Relaxed structures: P213 CoSi(110) on F-43m AlSb(110)

1 cell of CoSi(110) on 1 of AlSb(110), with [001] along [1-10]; the film is strained by −0.4% and −0.4% in the plane and +0.4% along its normal. The learned potential PET-MAD placed the film on the substrate, for up to three pairs of terminations. DFT then relaxed up to 6 Å on each side of the interface, with the rest of the substrate held and the rest of the film rigid, and the same atoms of each slab alone.

The interface (11 Al, 16 Co, 11 Sb and 16 Si atoms), relaxed in r2SCAN+rVV10:
54
Lattice="4.3594 0 0 0 6.1652 0 0 0 50.4" pbc="T T F"
Sb 2.175 1.735 7.678
Al 4.353 0.486 8.488
Al 2.182 3.056 10.006
Sb 0.002 4.606 10.145
Al 4.359 0.02 12.304
Sb 2.181 1.57 12.259
Al 2.18 3.083 14.461
Sb 0 4.624 14.461
Al 0 0 16.641
Sb 2.18 1.541 16.641
Al 2.18 3.083 18.821
Sb 0 4.624 18.821
Al 0 0 21
Sb 2.18 1.541 21
Al 2.18 3.083 23.18
Sb 0 4.624 23.18
Sb 2.195 1.488 25.303
Al 0.015 6.131 25.386
Al 2.28 3.115 27.371
Sb 0.093 4.642 27.613
Sb 2.424 1.522 29.559
Al 3.53 5.293 30.15
Si 1.268 3.906 30.911
Si 0.435 1.376 31.427
Co 3.447 3.195 31.361
Co 2.528 0.835 32.149
Co 0.34 5.442 32.291
Si 2.586 4.87 32.927
Co 1.262 3.012 33.003
Si 3.404 2.372 33.565
Si 1.214 0.806 33.952
Co 3.452 0.162 34.535
Si 0.402 4.478 34.537
Co 2.535 3.906 35.175
Co 0.359 2.356 35.434
Si 2.583 1.782 36.074
Co 1.273 6.084 36.08
Si 3.407 5.438 36.672
Si 1.225 3.9 37.059
Si 0.408 1.393 37.636
Co 3.457 3.246 37.625
Co 2.537 0.82 38.265
Co 0.352 5.437 38.515
Co 1.278 3.019 39.161
Si 2.585 4.852 39.187
Si 3.404 2.385 39.762
Si 1.226 0.811 40.126
Co 3.458 0.155 40.638
Si 0.416 4.437 40.876
Co 2.555 3.925 41.383
Co 0.334 2.291 41.561
Si 2.551 1.81 42.223
Co 1.299 6.104 42.202
Si 3.457 5.566 42.777

The strained slab of P213 CoSi(110) alone (16 Co and 16 Si atoms), relaxed in r2SCAN+rVV10:
32
Lattice="4.3594 0 0 0 6.1652 0 0 0 25.6" pbc="T T F"
Si 1.298 3.744 6.836
Si 0.382 1.322 7.374
Co 3.495 3.205 7.434
Co 2.518 0.859 8.065
Co 0.387 5.38 8.232
Si 2.617 4.878 8.779
Co 1.296 2.99 8.99
Si 3.428 2.33 9.512
Si 1.238 0.762 9.877
Co 3.473 0.133 10.477
Si 0.417 4.456 10.457
Co 2.545 3.874 11.121
Co 0.383 2.326 11.383
Si 2.605 1.755 12.011
Co 1.293 6.062 12.01
Si 3.424 5.412 12.612
Si 1.242 3.874 12.998
Si 0.425 1.367 13.575
Co 3.474 3.22 13.564
Co 2.554 0.794 14.204
Co 0.368 5.411 14.454
Co 1.295 2.992 15.101
Si 2.602 4.825 15.126
Si 3.42 2.358 15.701
Si 1.243 0.784 16.065
Co 3.474 0.129 16.577
Si 0.433 4.411 16.815
Co 2.572 3.898 17.322
Co 0.351 2.265 17.5
Co 1.316 6.077 18.141
Si 2.568 1.784 18.162
Si 3.474 5.54 18.716
